Relaxed surfaces of Pr2Ti2S2O5 (I4/mmm)

Miller indices refer to the conventional cell with roughly a = 3.9 Å, c = 23.1 Å. A slab's termination, or an adsorbate's site, needn't be the most stable one. Unless it was free, the lattice is the bulk crystal's, which may come from another functional.

A (001) slab (5 O, 2 Pr, 2 S and 2 Ti atoms), relaxed in r2SCAN:
11
Lattice="3.866 0 0 0 3.866 0 0 0 25.0641" pbc="T T F"
S 0 0 7.738
Pr 1.933 1.933 8.698
O 1.933 0 10.318
O 0 1.933 10.318
Ti 0 0 10.739
O 0 0 12.532
Ti 0 0 14.325
O 1.933 0 14.747
O 0 1.933 14.747
Pr 1.933 1.933 16.366
S 0 0 17.326

A (001) slab with H added as an adsorbate (1 H, 10 O, 4 Pr, 4 S and 4 Ti atoms, net moment 0.8 μB), relaxed in r2SCAN with the first 12 atoms held:
23
Lattice="3.866 3.866 0 -3.866 3.866 0 0 0 25.0641" pbc="T T F"
S 0 0 6.488
S 0 3.866 6.488
Pr -1.933 1.933 7.448
Pr 1.933 1.933 7.448
O 0 1.933 9.068
O -1.933 3.866 9.068
O 1.933 3.866 9.068
O 0 5.799 9.068
Ti 0 0 9.489
Ti 0 3.866 9.489
O 0 0 11.282
O 0 3.866 11.282
Ti 0.001 0.001 13.033
Ti 0.001 3.867 13.078
O 0.001 1.88 13.653
O -1.985 3.867 13.653
O 1.987 3.867 13.653
O 0.001 5.853 13.653
Pr -1.932 1.934 15.106
Pr 1.934 1.934 15.106
S 0 3.866 16.244
S 0.001 0 16.416
H 0.013 0.018 17.755

A (001) slab (10 O, 4 Pr, 4 S and 4 Ti atoms), relaxed in HSE06+D4 with the first 12 atoms held:
22
Lattice="3.866 3.866 0 -3.866 3.866 0 0 0 25.0641" pbc="T T F"
S 0 0 6.488
S 0 3.866 6.488
Pr -1.933 1.933 7.448
Pr 1.933 1.933 7.448
O 0 1.933 9.068
O -1.933 3.866 9.068
O 1.933 3.866 9.068
O 0 5.799 9.068
Ti 0 0 9.489
Ti 0 3.866 9.489
O 0 0 11.282
O 0 3.866 11.282
Ti 0 0 13.059
Ti 0 3.866 13.059
O 0 1.933 13.457
O -1.933 3.866 13.457
O 1.933 3.866 13.457
O 0 5.799 13.457
Pr -1.933 1.933 15.049
Pr 1.933 1.933 15.049
S 0 0 15.984
S 0 3.866 15.984

A (001) slab with H added as an adsorbate (1 H, 10 O, 4 Pr, 4 S and 4 Ti atoms, net moment 1 μB), relaxed in HSE06+D4 with the first 12 atoms held:
23
Lattice="3.866 3.866 0 -3.866 3.866 0 0 0 25.0641" pbc="T T F"
S 0 0 6.488
S 0 3.866 6.488
Pr -1.933 1.933 7.448
Pr 1.933 1.933 7.448
O 0 1.933 9.068
O -1.933 3.866 9.068
O 1.933 3.866 9.068
O 0 5.799 9.068
Ti 0 0 9.489
Ti 0 3.866 9.489
O 0 0 11.282
O 0 3.866 11.282
Ti -0.002 3.865 13.047
Ti 3.864 3.865 13.098
O -0.003 2.025 13.662
O -1.842 3.865 13.662
O 1.837 3.865 13.662
O -0.003 5.704 13.662
Pr 1.93 1.932 15.084
Pr 1.931 5.798 15.084
S 3.864 3.865 16.178
S -0.002 3.865 16.408
H -0.019 3.898 17.747
